Relaxed structures: Fm-3m Pd(100) on Fm-3m Yb(100)

2 cells of Pd(100) on 1 of Yb(100), with [010] along [011]; the film is strained by −2.9% and −2.9% in the plane and +4.3% along its normal. The learned potential PET-MAD placed the film on the substrate, for up to three pairs of terminations. DFT then relaxed up to 6 Å on each side of the interface, with the rest of the substrate held and the rest of the film rigid, and the same atoms of each slab alone.

The interface (Pd12Yb5), relaxed in r2SCAN+rVV10:
17
Lattice="3.7827 0 0 0 3.7827 0 0 0 38.4" pbc="T T F"
Yb 3.782 3.774 7.299
Yb 1.889 1.887 10.109
Yb 0 0 12.964
Yb 1.896 1.892 15.552
Yb 0.011 0.001 18.31
Pd 1.905 0.001 20.348
Pd 0.015 1.893 20.347
Pd 0.015 0.001 22.433
Pd 1.906 1.893 22.408
Pd 1.907 0.001 24.472
Pd 0.015 1.893 24.472
Pd 0.015 0.001 26.512
Pd 1.907 1.892 26.512
Pd 0.011 1.886 28.534
Pd 1.902 3.778 28.534
Pd 1.901 1.887 30.547
Pd 0.01 3.778 30.547

The strained slab of Fm-3m Pd(100) alone (Pd12), relaxed in r2SCAN+rVV10:
12
Lattice="3.7827 0 0 0 3.7827 0 0 0 24" pbc="T T F"
Pd 0.022 1.891 6.902
Pd 1.913 3.782 6.902
Pd 0.021 0 8.927
Pd 1.913 1.891 8.927
Pd 1.913 0 10.972
Pd 0.022 1.891 10.972
Pd 1.914 1.891 13.004
Pd 0.022 3.782 13.004
Pd 0.018 1.885 15.026
Pd 1.909 3.776 15.026
Pd 1.908 1.885 17.039
Pd 0.017 3.776 17.039
